Relaxed structures from a DFT study of interstitial H near the interface of Al2O3 on Al0.25Ga0.75N(0001)

They can include metastable forms and reference structures, such as a clean host or a free molecule. Learned potentials proposed many of the starting structures, and made any amorphous part.

A periodic cell (Al71Ga56H5N75O79, charge +1), relaxed in r2SCAN:
286
Lattice="11.4785 0 0 -0.4415 11.47 0 -0.3357 -0.4538 23.5157" pbc="T T T"
N 3.479 0.884 0.013
N 5.566 3.177 0.031
N 8.713 2.395 0.149
N 2.519 4 0.131
N 10.939 4.787 0.142
N 7.832 5.491 0.068
N 0.79 10.088 0.066
N 0.345 1.68 0.2
N 4.699 6.29 0.201
N 6.907 8.595 0.186
N 6.524 0.163 0.317
N 1.723 7.079 0.287
N 10.023 7.844 0.347
N 3.938 9.328 0.264
N 9.101 10.921 0.332
Al 5.163 1.456 0.728
Ga 2.169 2.176 0.729
Ga 7.339 3.715 0.691
Ga 10.462 2.996 0.764
Ga 4.314 4.464 0.772
Ga 1.212 5.253 0.823
Ga 9.557 5.998 0.826
Ga 6.528 6.764 0.784
Ga 2.554 10.623 0.767
Ga 10.944 11.337 0.811
Al 8.271 0.718 0.884
Al 3.475 7.572 0.853
Ga 0.342 8.35 0.862
Ga 8.65 9.095 0.912
Al 5.655 9.837 0.869
N 5.159 1.393 2.67
N 2.141 2.167 2.702
N 10.502 2.965 2.712
N 7.385 3.724 2.686
N 4.304 4.488 2.728
N 6.51 6.797 2.736
N 3.386 7.556 2.738
N 2.539 10.667 2.724
N 8.227 0.682 2.761
N 1.228 5.302 2.769
N 9.598 6.011 2.774
N 0.382 8.304 2.8
N 8.71 9.091 2.824
N 5.648 9.891 2.752
N 10.936 11.369 2.752
Al 6.49 0.183 3.341
Al 3.432 0.931 3.338
Ga 5.627 3.191 3.321
Ga 2.538 3.973 3.348
Ga 3.857 9.362 3.35
Ga 0.354 1.695 3.357
Ga 8.721 2.473 3.357
Ga 10.937 4.743 3.386
Ga 7.817 5.5 3.361
Ga 4.74 6.282 3.356
Al 1.671 7.043 3.382
Ga 10.056 7.806 3.387
Ga 6.938 8.578 3.41
Ga 0.796 10.114 3.399
Ga 9.151 10.892 3.395
N 6.511 0.177 5.24
N 3.397 0.894 5.255
N 0.305 1.721 5.316
N 8.775 2.475 5.314
N 5.637 3.213 5.279
N 2.536 3.974 5.301
N 10.918 4.703 5.346
N 7.8 5.543 5.315
N 4.785 6.312 5.314
N 1.656 7.033 5.279
N 10.026 7.838 5.338
N 3.83 9.383 5.301
N 0.817 10.124 5.345
N 9.163 10.838 5.347
N 6.979 8.559 5.359
Ga 8.276 0.679 5.92
Ga 5.169 1.428 5.898
Ga 2.091 2.189 5.943
Al 10.495 2.955 5.946
Ga 7.407 3.732 5.915
Ga 4.312 4.504 5.89
Ga 1.214 5.252 5.949
Ga 9.596 6.025 5.918
Al 6.52 6.805 5.91
Ga 3.419 7.578 5.917
Ga 0.339 8.325 5.937
Al 8.725 9.085 5.929
Ga 5.623 9.866 5.91
Al 2.543 10.629 5.921
Ga 11.381 -0.084 5.957
N 5.161 1.445 7.85
N 4.267 4.493 7.835
N 6.526 6.807 7.799
N 8.746 9.099 7.827
N 2.563 10.604 7.823
N -0.062 -0.051 7.918
N 8.28 0.706 7.879
N 2.057 2.226 7.927
N 10.492 2.902 7.861
N 7.437 3.7 7.871
N 1.245 5.222 7.931
N 9.611 6.013 7.862
N 3.424 7.619 7.874
N 0.344 8.313 7.889
N 5.578 9.872 7.86
Ga 5.629 3.235 8.433
Ga 4.753 6.297 8.411
Ga 6.955 8.618 8.436
Ga 6.501 0.186 8.491
Ga 3.399 0.917 8.495
Al 0.327 1.689 8.533
Al 8.742 2.445 8.459
Al 2.569 3.969 8.474
Ga 10.898 4.718 8.496
Ga 7.833 5.524 8.46
Ga 1.671 7.047 8.506
Ga 10.051 7.796 8.496
Al 3.852 9.375 8.466
Ga 0.804 10.096 8.527
Ga 9.189 10.888 8.49
N 8.769 2.459 10.348
N 4.761 6.276 10.335
N 5.613 3.27 10.376
N 2.651 3.979 10.395
N 7.805 5.542 10.413
N 10.056 7.768 10.448
N 6.932 8.698 10.376
N 3.851 9.409 10.365
N 9.212 10.893 10.438
N 6.463 0.195 10.451
N 3.384 0.882 10.47
N 0.307 1.688 10.493
N 10.86 4.697 10.473
N 1.682 7.017 10.495
N 0.849 10.05 10.497
Ga 7.414 3.72 10.912
Ga 1.218 5.185 10.888
Ga 5.144 1.506 11.007
Ga 2.103 2.212 11.021
Al 10.446 2.928 11.031
Al 4.387 4.556 10.974
Ga 6.495 6.868 10.95
Ga 3.487 7.596 10.96
Ga 8.742 9.119 10.977
Al 5.588 9.908 10.99
Ga 8.272 0.679 11.069
Ga 9.531 6.021 11.15
Ga 0.334 8.264 11.128
Al 2.554 10.597 11.101
Ga -0.064 -0.179 11.166
H 8.267 0.665 12.604
O 4.747 4.746 12.744
O 1.088 4.932 12.733
O 6.564 7.349 12.727
O 5.316 9.916 12.735
O 4.813 2.008 12.839
O 7.39 3.426 12.765
O 3.858 7.483 12.773
O 9.048 9.001 12.812
O 10.419 2.954 12.867
O 2.585 10.791 12.898
O 1.945 2.361 12.974
O 8.981 6.154 12.991
O 0.225 7.896 13.037
O -0.256 10.749 12.984
Al 8.119 7.699 13.53
Al 0.577 3.409 13.584
Al 5.743 3.395 13.62
Al 0.836 6.373 13.736
Al 5.29 8.31 13.689
Al 8.788 2.901 13.797
Al 4.007 6.027 13.761
Al 4.156 10.752 13.847
Al 10.56 9.226 13.916
Al 3.408 2.123 13.963
Al 1.15 11.169 14.159
O 8.722 1.31 14.623
O 2.412 6.132 14.607
O -0.378 5.601 14.699
Al 9.32 5.79 14.743
O 5.571 0.411 14.822
O 4.22 3.484 14.85
O 6.921 8.575 14.756
O 5.079 6.753 14.926
O 4.212 9.307 14.875
O 3.137 0.662 14.981
O 0.458 0.821 15.044
O 9.488 7.659 14.996
O 6.793 2.949 15.081
O 9.167 4.016 15.107
O 0.746 9.685 15.119
O 9.478 10.204 15.128
Al 10.183 0.456 15.246
O 0.748 3.359 15.337
Al 7.073 1.101 15.438
O 7.55 5.865 15.574
Al 7.974 9.571 15.819
Al 6.478 7.239 16.009
Al 7.531 4.161 16.232
Al -0.283 4.626 16.224
Al 4.529 0.751 16.363
Al 2.491 6.318 16.351
O 7.271 11.042 16.406
Al 0.546 1.92 16.557
Al 4.407 3.825 16.596
Al 3.999 9.027 16.569
O 2.46 8.062 16.707
O 10.312 1.265 16.782
Al 0.999 9.186 16.766
O 9.816 5.774 16.92
O 0.882 5.867 16.912
Al 9.536 7.522 16.894
O 6.16 1.369 17.035
O 7.922 8.231 17.007
O 3.811 2.252 17.135
H 0.348 6.59 17.245
O 5.267 7.925 17.217
O 5.966 4.405 17.257
O 3.329 5.096 17.261
O 10.877 8.635 17.312
O 3.946 10.66 17.298
O -0.223 3.394 17.539
O 8.538 3.732 17.682
Al 7.16 0.309 17.94
O 1.507 1.311 17.977
Al 9.623 2.375 17.965
O 1.572 9.813 18.356
Al 9.086 5.273 18.613
O 8.49 1.117 18.659
Al 3.264 2.238 18.82
O 9.697 7.182 18.966
Al 5.054 7.582 18.953
Al 10.255 9.154 19.008
Al 1.508 -0.082 19.103
Al 5.883 4.549 19.09
O 5.894 10.714 19.083
O -0.64 10.887 19.144
O 2.09 3.601 19.18
O 3.727 8.734 19.24
O 8.671 10.017 19.193
Al 4.079 10.577 19.227
Al 0.27 3.38 19.338
Al 2.911 5.221 19.252
O 4.627 5.92 19.305
O 1.648 6.573 19.325
O 3.386 0.528 19.472
O 10.578 2.049 19.484
O 4.771 3.191 19.529
O 10.659 4.876 19.495
Al 1.941 8.377 19.538
Al 9.849 0.372 19.559
O 7.527 5.13 19.59
Al 7.099 9.603 19.717
Al -0.206 6.595 19.8
O 6.488 8.009 19.796
O 0.131 8.441 19.99
O 1.565 -0.347 21.013
O 6.705 2 21.207
O 0.537 3.539 21.22
O 3.016 5.048 21.169
O 3.971 10.528 21.188
O 9.286 0.519 21.283
O 3.381 2.208 21.423
Al 5.212 2.845 21.432
O 5.774 4.678 21.404
O 2.051 8.583 21.354
O 8.93 3.764 21.473
Al 7.577 5.043 21.535
O 10.797 6.278 21.517
O 7.216 9.677 21.489
Al 3.164 0.378 21.553
O 7.996 6.84 21.615
O 4.808 7.56 21.587
O 9.997 9.19 21.618
Al 0.466 9.516 21.643
Al 8.323 2.03 21.768
Al 2.224 3.559 21.773
Al 10.582 4.448 21.763
Al 6.608 7.994 21.759
Al 4.449 5.814 21.853
Al 3.665 8.925 21.923
Al 9.595 7.462 22.043
Al 8.727 10.393 22.032
H 0.001 1.204 22.694
H 6.219 -0.312 22.806
H 1.353 6.644 22.782

A periodic cell (Al71Ga56H5N75O79, charge +1), relaxed in r2SCAN:
286
Lattice="11.4785 0 0 -0.4415 11.47 0 -0.3357 -0.4538 23.5157" pbc="T T T"
N 3.477 0.888 0.008
N 5.563 3.181 0.027
N 8.706 2.399 0.143
N 2.516 4.005 0.126
N 10.935 4.791 0.144
N 7.829 5.496 0.064
N 0.79 10.088 0.06
N 0.342 1.683 0.195
N 4.696 6.293 0.202
N 6.903 8.599 0.183
N 6.52 0.166 0.311
N 1.719 7.081 0.284
N 3.932 9.33 0.255
N 9.1 10.925 0.328
N 10.018 7.849 0.35
Al 5.16 1.46 0.724
Ga 2.167 2.18 0.725
Ga 7.335 3.72 0.688
Ga 10.457 2.997 0.761
Ga 4.311 4.466 0.771
Ga 1.209 5.256 0.823
Ga 9.551 6.002 0.827
Ga 6.526 6.768 0.782
Ga 2.552 10.627 0.762
Ga 10.943 11.34 0.807
Al 8.267 0.721 0.879
Al 3.47 7.575 0.851
Ga 0.339 8.353 0.861
Ga 8.644 9.102 0.912
Al 5.649 9.84 0.862
N 5.156 1.395 2.666
N 2.139 2.17 2.696
N 10.499 2.967 2.708
N 7.383 3.727 2.683
N 4.302 4.491 2.725
N 6.508 6.8 2.734
N 3.382 7.56 2.735
N 5.644 9.894 2.745
N 2.537 10.67 2.719
N 10.935 11.371 2.747
N 8.225 0.685 2.756
N 1.226 5.304 2.767
N 9.595 6.013 2.773
N 0.38 8.307 2.797
N 8.707 9.095 2.822
Al 6.488 0.185 3.337
Al 3.43 0.933 3.333
Ga 5.625 3.194 3.319
Ga 2.535 3.975 3.345
Ga 3.854 9.365 3.347
Ga 0.352 1.697 3.353
Ga 8.718 2.475 3.354
Ga 10.935 4.745 3.383
Ga 7.814 5.502 3.36
Ga 4.738 6.285 3.353
Al 1.669 7.046 3.38
Ga 10.053 7.81 3.385
Ga 6.935 8.581 3.407
Ga 0.794 10.116 3.396
Ga 9.149 10.895 3.392
N 6.51 0.178 5.235
N 3.395 0.896 5.249
N 0.303 1.722 5.311
N 8.773 2.477 5.31
N 5.635 3.215 5.276
N 2.534 3.976 5.297
N 10.916 4.705 5.342
N 7.798 5.545 5.311
N 4.784 6.314 5.309
N 1.654 7.035 5.276
N 10.024 7.84 5.334
N 3.828 9.385 5.297
N 0.815 10.126 5.341
N 9.162 10.84 5.343
N 6.977 8.561 5.355
Ga 8.274 0.681 5.917
Ga 5.167 1.429 5.894
Ga 2.089 2.19 5.939
Al 10.494 2.957 5.942
Ga 7.406 3.733 5.912
Ga 4.311 4.506 5.886
Ga 1.212 5.254 5.947
Ga 9.594 6.027 5.914
Al 6.519 6.807 5.907
Ga 3.418 7.58 5.914
Ga 0.337 8.326 5.934
Al 8.723 9.088 5.926
Ga 5.622 9.868 5.908
Al 2.542 10.631 5.918
Ga 11.379 -0.082 5.954
N 5.159 1.445 7.844
N 4.266 4.494 7.83
N 6.526 6.809 7.795
N 8.744 9.101 7.823
N 2.562 10.605 7.817
N -0.063 -0.05 7.913
N 8.28 0.707 7.875
N 2.055 2.227 7.921
N 10.492 2.902 7.855
N 7.436 3.701 7.867
N 1.244 5.223 7.926
N 9.609 6.015 7.857
N 3.424 7.62 7.869
N 0.343 8.314 7.885
N 5.578 9.873 7.856
Ga 5.628 3.235 8.427
Ga 4.753 6.298 8.406
Ga 6.954 8.619 8.434
Ga 6.5 0.188 8.487
Ga 3.398 0.918 8.491
Al 0.326 1.689 8.529
Al 8.742 2.446 8.454
Al 2.568 3.97 8.469
Ga 10.896 4.719 8.491
Ga 7.833 5.526 8.459
Ga 1.671 7.048 8.502
Ga 10.049 7.796 8.493
Al 3.851 9.377 8.461
Ga 0.803 10.097 8.523
Ga 9.188 10.889 8.488
N 8.771 2.46 10.342
N 4.763 6.277 10.33
N 6.464 0.197 10.447
N 5.612 3.269 10.368
N 2.651 3.979 10.389
N 7.806 5.542 10.412
N 10.055 7.767 10.443
N 6.931 8.698 10.374
N 3.852 9.412 10.359
N 9.211 10.892 10.436
N 3.382 0.883 10.465
N 0.307 1.687 10.487
N 10.859 4.696 10.464
N 1.684 7.018 10.489
N 0.848 10.05 10.491
Ga 7.413 3.719 10.906
Ga 1.217 5.185 10.879
Ga 5.142 1.506 11.001
Ga 2.101 2.213 11.02
Al 10.448 2.928 11.025
Al 4.388 4.556 10.965
Ga 6.496 6.868 10.952
Ga 3.489 7.599 10.953
Ga 8.742 9.117 10.978
Al 5.589 9.91 10.984
Ga 8.273 0.68 11.065
Ga 0.333 8.265 11.121
Al 2.553 10.597 11.096
Ga -0.064 -0.179 11.165
Ga 9.533 6.02 11.15
H 8.273 0.672 12.6
O 4.756 4.747 12.733
O 1.075 4.93 12.72
O 6.572 7.343 12.73
O 5.323 9.924 12.728
O 4.804 2.005 12.833
O 7.382 3.411 12.754
O 3.878 7.494 12.762
O 9.049 8.994 12.809
O 10.42 2.95 12.86
O 2.585 10.788 12.892
O 1.938 2.365 12.97
O 8.999 6.147 12.994
O 0.226 7.894 13.024
O -0.254 10.746 12.981
Al 8.131 7.686 13.534
Al 0.571 3.416 13.587
Al 5.739 3.388 13.612
Al 4.024 6.035 13.742
Al 0.832 6.374 13.719
Al 5.303 8.321 13.686
Al 8.787 2.892 13.778
Al 4.158 10.76 13.838
Al 10.56 9.218 13.918
Al 3.399 2.125 13.959
Al 1.151 11.157 14.157
O 8.724 1.31 14.623
O 2.418 6.137 14.568
O -0.358 5.593 14.705
O 5.577 0.41 14.818
O 4.209 3.491 14.838
Al 9.334 5.782 14.757
O 6.929 8.575 14.753
O 5.067 6.758 14.937
O 4.223 9.316 14.866
O 3.144 0.657 14.972
O 0.468 0.817 15.048
O 9.513 7.66 14.99
O 6.774 2.941 15.075
O 9.137 4.012 15.079
O 0.747 9.664 15.108
O 9.48 10.21 15.116
Al 10.19 0.459 15.244
O 0.758 3.365 15.34
Al 7.077 1.099 15.435
O 7.544 5.868 15.549
Al 7.991 9.563 15.822
Al 6.492 7.244 16.007
Al 7.536 4.161 16.202
Al -0.226 4.677 16.253
Al 2.531 6.336 16.298
Al 4.536 0.752 16.354
O 7.277 11.034 16.407
Al 0.554 1.933 16.55
Al 4.41 3.831 16.582
Al 4.014 9.041 16.559
O 2.49 8.072 16.698
O 10.323 1.282 16.777
Al 0.988 9.147 16.754
O 9.801 5.756 16.894
O 0.897 5.961 16.872
Al 9.582 7.516 16.902
O 6.164 1.366 17.033
O 7.944 8.212 16.996
O 3.814 2.256 17.119
O 5.97 4.41 17.241
O 5.284 7.943 17.214
O 3.338 5.11 17.254
O 10.836 8.718 17.306
O 3.95 10.667 17.299
O -0.202 3.417 17.543
O 8.529 3.728 17.668
H 1.012 6.078 17.839
Al 7.165 0.306 17.935
O 1.519 1.321 17.979
Al 9.622 2.385 17.954
O 1.566 9.805 18.344
Al 9.074 5.271 18.584
O 8.492 1.124 18.65
Al 3.237 2.23 18.79
O 9.683 7.184 18.936
Al 5.061 7.592 18.943
Al 10.254 9.187 18.988
Al 1.514 -0.086 19.095
Al 5.889 4.551 19.066
O 5.894 10.72 19.085
O 2.083 3.606 19.176
O 3.722 8.729 19.238
O 8.67 10.035 19.198
Al 4.08 10.578 19.222
O -0.638 10.91 19.16
Al 0.262 3.392 19.343
Al 2.961 5.188 19.259
O 4.644 5.93 19.298
O 1.622 6.537 19.271
O 3.386 0.53 19.469
O 10.571 2.066 19.48
O 4.741 3.223 19.514
O 10.651 4.89 19.478
Al 1.933 8.375 19.516
Al 9.846 0.389 19.561
O 7.526 5.129 19.582
Al 7.1 9.612 19.719
Al -0.261 6.612 19.797
O 6.487 8.02 19.799
O 0.121 8.434 19.97
O 1.574 -0.359 21.01
O 6.698 2.013 21.192
O 0.533 3.557 21.218
O 3.018 5.057 21.163
O 3.965 10.523 21.183
O 9.282 0.529 21.283
O 2.043 8.557 21.335
O 3.378 2.213 21.421
Al 5.205 2.855 21.426
O 5.771 4.682 21.407
Al 3.165 0.38 21.549
O 8.927 3.769 21.47
Al 7.573 5.048 21.528
O 10.778 6.284 21.514
O 7.218 9.683 21.491
O 7.99 6.846 21.611
O 4.806 7.561 21.586
O 9.999 9.192 21.616
Al 0.465 9.511 21.638
Al 8.314 2.038 21.764
Al 2.221 3.565 21.77
Al 10.574 4.454 21.772
Al 6.604 8.001 21.756
Al 4.452 5.819 21.858
Al 3.655 8.919 21.912
Al 8.73 10.4 22.027
Al 9.584 7.47 22.05
H -0.004 1.206 22.689
H 6.216 -0.31 22.801
H 1.351 6.647 22.78

A periodic cell (Al71Ga56H5N75O79, charge -1), relaxed in r2SCAN:
286
Lattice="11.4785 0 0 -0.4415 11.47 0 -0.3357 -0.4538 23.5157" pbc="T T T"
N 3.482 0.877 0.007
N 5.569 3.17 0.037
N 8.717 2.391 0.145
N 2.524 3.989 0.117
N 10.943 4.792 0.092
N 7.838 5.488 0.065
N 0.796 10.088 0.05
N 0.348 1.678 0.188
N 4.707 6.285 0.185
N 6.916 8.588 0.178
N 3.941 9.325 0.238
N 6.529 0.16 0.307
N 1.731 7.077 0.263
N 10.037 7.837 0.31
N 9.105 10.914 0.324
Al 5.163 1.452 0.716
Ga 2.175 2.171 0.713
Ga 10.469 3.007 0.732
Ga 7.342 3.713 0.676
Ga 2.558 10.617 0.745
Ga 4.316 4.462 0.753
Ga 1.212 5.249 0.784
Ga 9.569 5.995 0.793
Ga 6.531 6.758 0.767
Al 3.483 7.569 0.825
Ga 0.349 8.35 0.834
Al 5.657 9.832 0.845
Ga 10.95 11.334 0.792
Al 8.276 0.714 0.87
Ga 8.663 9.082 0.887
N 5.162 1.394 2.665
N 2.145 2.17 2.692
N 10.508 2.973 2.692
N 7.389 3.727 2.681
N 4.308 4.493 2.717
N 1.232 5.307 2.743
N 6.514 6.8 2.727
N 3.391 7.561 2.718
N 5.653 9.895 2.735
N 2.545 10.671 2.712
N 10.941 11.375 2.739
N 8.231 0.685 2.751
N 9.605 6.015 2.752
N 0.387 8.31 2.78
N 8.718 9.091 2.806
Al 6.493 0.187 3.331
Al 3.434 0.935 3.328
Ga 0.357 1.703 3.343
Ga 8.728 2.479 3.343
Ga 5.629 3.197 3.311
Ga 2.54 3.98 3.33
Ga 7.825 5.505 3.346
Ga 4.744 6.286 3.342
Ga 3.861 9.367 3.335
Ga 10.944 4.75 3.366
Al 1.676 7.048 3.36
Ga 10.063 7.808 3.369
Ga 6.943 8.582 3.393
Ga 0.801 10.119 3.384
Ga 9.156 10.894 3.38
N 6.514 0.189 5.233
N 3.399 0.908 5.247
N 0.308 1.735 5.304
N 8.779 2.486 5.304
N 5.638 3.224 5.273
N 2.539 3.988 5.285
N 10.924 4.715 5.328
N 7.806 5.554 5.302
N 4.79 6.324 5.302
N 1.661 7.046 5.259
N 10.03 7.847 5.321
N 6.983 8.571 5.346
N 3.834 9.398 5.289
N 0.821 10.138 5.333
N 9.166 10.849 5.335
Ga 8.279 0.692 5.918
Ga 5.17 1.44 5.898
Ga 2.094 2.207 5.94
Al 10.5 2.971 5.941
Ga 7.41 3.743 5.91
Ga 4.313 4.518 5.888
Ga 1.218 5.267 5.941
Ga 9.603 6.034 5.912
Al 6.526 6.815 5.902
Ga 3.424 7.592 5.908
Ga 0.343 8.337 5.926
Al 8.73 9.095 5.918
Ga 5.627 9.878 5.909
Al 2.547 10.644 5.918
Ga 11.385 -0.069 5.951
N 5.157 1.464 7.849
N 4.265 4.515 7.831
N 6.534 6.822 7.789
N 8.751 9.114 7.812
N 2.568 10.629 7.818
N -0.06 -0.027 7.909
N 8.281 0.725 7.878
N 2.057 2.256 7.92
N 10.496 2.926 7.85
N 7.437 3.715 7.864
N 1.25 5.248 7.912
N 9.619 6.025 7.853
N 3.433 7.643 7.859
N 0.346 8.334 7.872
N 5.582 9.892 7.858
Ga 5.626 3.255 8.439
Ga 4.757 6.32 8.415
Ga 6.963 8.634 8.435
Ga 6.497 0.21 8.503
Ga 3.39 0.947 8.512
Al 0.329 1.716 8.537
Al 8.75 2.468 8.462
Al 2.565 4.002 8.492
Ga 10.915 4.741 8.511
Ga 7.842 5.539 8.465
Ga 1.678 7.073 8.504
Ga 10.055 7.808 8.498
Al 3.853 9.396 8.472
Ga 0.807 10.115 8.525
Ga 9.192 10.9 8.488
N 8.783 2.49 10.346
N 4.772 6.307 10.333
N 5.603 3.294 10.373
N 2.643 4.032 10.405
N 7.819 5.552 10.411
N 10.058 7.776 10.437
N 6.941 8.717 10.366
N 3.852 9.438 10.37
N 9.212 10.904 10.43
N 6.454 0.226 10.468
N 3.358 0.93 10.481
N 0.304 1.721 10.481
N 10.89 4.724 10.477
N 1.696 7.07 10.463
N 0.85 10.079 10.482
Ga 7.407 3.735 10.922
Ga 5.115 1.542 11.041
Al 4.385 4.591 10.992
Ga 1.233 5.265 10.96
Ga 6.513 6.881 10.959
Ga 3.49 7.616 10.993
Ga 8.752 9.125 10.998
Al 5.597 9.92 10.987
Ga -0.059 -0.138 11.149
Ga 8.282 0.705 11.056
Ga 2.076 2.282 11.081
Al 10.465 2.967 11.057
Ga 0.337 8.286 11.132
Al 2.549 10.633 11.109
Ga 9.552 6.024 11.18
H 8.324 0.7 12.588
O 4.758 4.778 12.743
O 6.634 7.347 12.721
O 5.348 9.88 12.726
O 7.342 3.374 12.754
O 1.112 5.18 12.78
O 3.862 7.456 12.795
O 9.089 8.985 12.816
O 4.725 2.063 12.854
O 10.408 3.039 12.874
O -0.235 10.835 12.949
O 2.61 10.835 12.901
O 1.865 2.551 12.987
O 9.023 6.092 13.003
O 0.221 7.982 13.007
Al 5.7 3.41 13.633
Al 8.199 7.653 13.566
Al 8.773 2.854 13.741
Al 0.491 3.731 13.721
Al 5.334 8.258 13.702
Al 3.976 6.003 13.837
Al 4.178 10.699 13.815
Al 10.644 9.307 13.883
Al 3.303 2.253 13.99
Al 0.807 6.568 14.002
Al 1.589 -0.184 14.179
O 8.676 1.277 14.605
O -0.367 5.317 14.656
O 2.444 6.054 14.729
O 5.521 0.384 14.802
O 4.164 3.596 14.85
Al 9.318 5.677 14.816
O 6.96 8.559 14.754
O 5.131 6.766 14.899
O 4.225 9.281 14.861
O 3.056 0.788 14.997
O 0.385 0.885 15.008
O 9.482 7.545 14.999
O 6.67 2.896 15.092
O 9.01 3.927 15.071
O 0.758 9.817 15.087
O 9.489 10.188 15.087
Al 10.148 0.447 15.251
Al 7.03 1.072 15.419
O 0.882 3.366 15.437
H 0.598 7.514 15.407
O 7.503 5.812 15.574
Al 8.021 9.525 15.827
Al 6.51 7.226 16.014
Al 7.489 4.105 16.208
Al 4.492 0.749 16.34
Al -0.127 4.691 16.386
O 7.282 11.001 16.385
Al 0.536 1.916 16.54
Al 2.304 6.277 16.48
Al 4.366 3.866 16.601
Al 0.941 8.924 16.587
Al 4.008 8.999 16.555
O 10.294 1.216 16.803
O 9.753 5.664 16.83
O 2.541 8.022 16.775
Al 9.594 7.441 16.908
O 6.145 1.311 17.026
O 7.956 8.177 17.003
O 3.828 2.267 17.128
O 0.806 5.88 17.191
O 5.303 7.928 17.224
O 5.941 4.389 17.262
O 3.324 5.106 17.343
O 10.764 8.738 17.259
O 3.949 10.647 17.279
O -0.262 3.337 17.564
O 8.485 3.671 17.686
Al 7.163 0.263 17.913
O 1.518 1.309 17.965
Al 9.602 2.345 17.962
O 1.53 9.745 18.28
Al 9.078 5.22 18.571
O 8.47 1.076 18.667
Al 3.249 2.214 18.793
O 9.711 7.064 18.864
Al 5.055 7.566 18.942
Al 10.3 9.209 18.926
Al 1.528 -0.138 19.021
Al 5.883 4.529 19.074
O 5.908 10.675 19.069
O 2.091 3.564 19.216
Al 2.914 5.204 19.241
O 8.694 9.992 19.21
Al 4.093 10.559 19.194
O -0.632 10.914 19.152
Al 0.268 3.32 19.337
O 3.746 8.733 19.269
O 3.395 0.501 19.443
O 4.651 5.908 19.357
O 1.722 6.566 19.44
O 10.541 2.027 19.506
O 4.78 3.167 19.538
O 10.634 4.795 19.53
Al 1.934 8.372 19.482
Al 9.842 0.36 19.564
O 7.525 5.102 19.586
Al -0.161 6.544 19.652
Al 7.115 9.57 19.701
O 6.491 7.983 19.801
O 0.101 8.412 19.928
O 1.574 -0.362 20.987
O 6.697 1.96 21.226
O 0.537 3.482 21.227
O 3.04 4.998 21.18
O 3.989 10.531 21.187
O 9.282 0.503 21.293
O 2.036 8.598 21.326
O 3.394 2.174 21.426
Al 5.211 2.828 21.405
O 5.791 4.651 21.424
O 10.825 6.277 21.442
Al 3.166 0.355 21.525
O 8.918 3.745 21.473
Al 7.583 5.031 21.509
O 7.227 9.657 21.479
O 8.014 6.828 21.604
O 4.815 7.551 21.598
O 10.019 9.186 21.625
Al 0.463 9.508 21.601
Al 2.228 3.524 21.746
Al 10.585 4.452 21.669
Al 6.616 7.977 21.743
Al 8.323 2.016 21.758
Al 4.462 5.798 21.819
Al 3.659 8.916 21.879
Al 9.633 7.444 21.99
Al 8.736 10.372 22.019
H 0.01 1.206 22.681
H 6.218 -0.307 22.796
H 1.356 6.645 22.757
